Relaxed surfaces of TeSi4O11 (R-3c)

Miller indices refer to the conventional cell with roughly a = 8.3 Å, c = 40.3 Å. A slab's termination, or an adsorbate's site, needn't be the most stable one. Unless it was free, the lattice is the bulk crystal's, which may come from another functional.

A (01-12) slab (88 O, 32 Si and 8 Te atoms), relaxed in r2SCAN:
128
Lattice="8.3443 0 0 0 14.1393 0 0 0 29.4185" pbc="T T F"
O 1.958 3.867 6.652
O 1.194 4.851 7.023
O 2.539 12.004 7.144
Si 3.031 12.017 8.656
Si 1.061 4.913 8.769
O 0.21 6.273 8.919
O 5.995 6.921 9.004
O 3.969 13.333 8.959
O 6.564 14.003 9.015
O 0.322 3.531 9.173
Te 4.265 5.992 9.2
O 3.816 10.657 9.157
Te 8.322 13.058 9.205
O 4.687 1.759 9.304
O 7.858 8.836 9.312
O 5.205 4.365 9.41
O 2.509 4.94 9.418
O 7.341 11.445 9.393
Si 5.092 0.187 9.567
Si 7.449 7.285 9.58
O 1.683 12.037 9.597
Si 7.31 10.053 10.244
Si 5.196 2.957 10.259
O 5.781 9.68 10.618
O 6.716 2.613 10.695
Si 8.18 3.259 10.708
Si 4.325 10.374 10.659
O 4.155 6.393 11.057
O 0.026 13.495 11.072
O 5.093 0.099 11.201
O 7.444 7.15 11.201
O 8.128 4.703 11.367
O 4.461 11.766 11.415
O 0.877 2.394 11.58
O 4.269 3.153 11.58
O 3.303 9.49 11.556
O 8.212 10.219 11.584
O 1.573 6.596 11.75
O 2.627 13.67 11.776
Si 0.052 6.138 12.004
Si 4.152 13.212 11.999
Si 3.073 6.372 12.29
Si 1.123 13.425 12.286
Si 1.153 2.058 13.148
O 3.053 4.961 13.1
Si 3.027 9.16 13.119
O 1.14 12.009 13.091
O 0.808 0.49 13.322
O 5.722 4.652 13.326
O 3.391 7.589 13.295
O 6.819 11.74 13.349
Te 4.203 3.485 13.443
Te 8.319 10.55 13.441
O 1.463 9.369 13.521
O 2.706 2.32 13.551
O 8.02 6.011 13.552
O 4.523 13.117 13.558
O 5.394 2.046 13.774
O 7.122 9.114 13.771
O 0.134 2.936 14.086
O 4.02 10.035 14.084
Si 6.673 5.536 14.313
Si 5.852 12.614 14.324
O 5.895 6.907 14.685
O 6.621 13.985 14.733
Si 5.844 1.216 15.105
Si 6.664 8.278 15.094
O 4.039 3.817 15.332
O 0.152 10.857 15.335
O 7.122 4.707 15.644
O 5.394 11.778 15.648
O 4.497 0.741 15.866
O 1.466 4.432 15.868
O 7.993 7.774 15.86
O 2.709 11.522 15.897
Te 8.313 3.268 15.976
Te 4.197 10.342 15.977
O 6.794 2.101 16.093
O 3.365 6.262 16.096
O 5.697 9.152 16.069
O 0.782 13.302 16.123
O 1.119 1.791 16.319
Si 3.019 4.695 16.271
O 3.032 8.882 16.327
Si 1.146 11.732 16.299
Si 1.1 0.38 17.128
Si 3.049 7.467 17.133
Si 4.12 0.615 17.414
Si 0.02 7.68 17.419
O 1.545 7.222 17.643
O 2.599 0.157 17.668
O 8.248 3.6 17.839
O 3.295 4.359 17.838
O 4.304 10.673 17.835
O 0.87 11.402 17.862
O 8.056 9.126 18.003
O 4.388 2.049 18.051
O 7.423 6.653 18.217
O 5.072 13.742 18.217
O 4.146 7.397 18.347
O 0.017 0.359 18.362
Si 4.336 3.493 18.711
O 5.8 4.139 18.724
Si 8.191 10.517 18.759
O 6.735 11.212 18.8
Si 7.321 3.795 19.159
Si 5.207 10.839 19.174
O 2.489 8.855 19.822
Si 5.068 13.606 19.839
Si 7.425 6.566 19.851
O 1.664 1.813 20.001
O 7.311 2.387 20.008
O 5.176 9.447 20.026
O 7.83 4.994 20.114
O 4.659 12.056 20.107
Te 8.252 0.761 20.219
O 3.851 3.221 20.246
Te 4.195 7.834 20.214
O 0.356 10.234 20.261
O 5.952 6.889 20.404
O 6.522 13.971 20.415
O 3.962 0.479 20.5
O 0.204 7.558 20.459
Si 3.111 1.84 20.65
Si 1.141 8.875 20.763
O 1.633 8.888 22.275
O 2.979 1.902 22.395
O 2.214 2.885 22.766
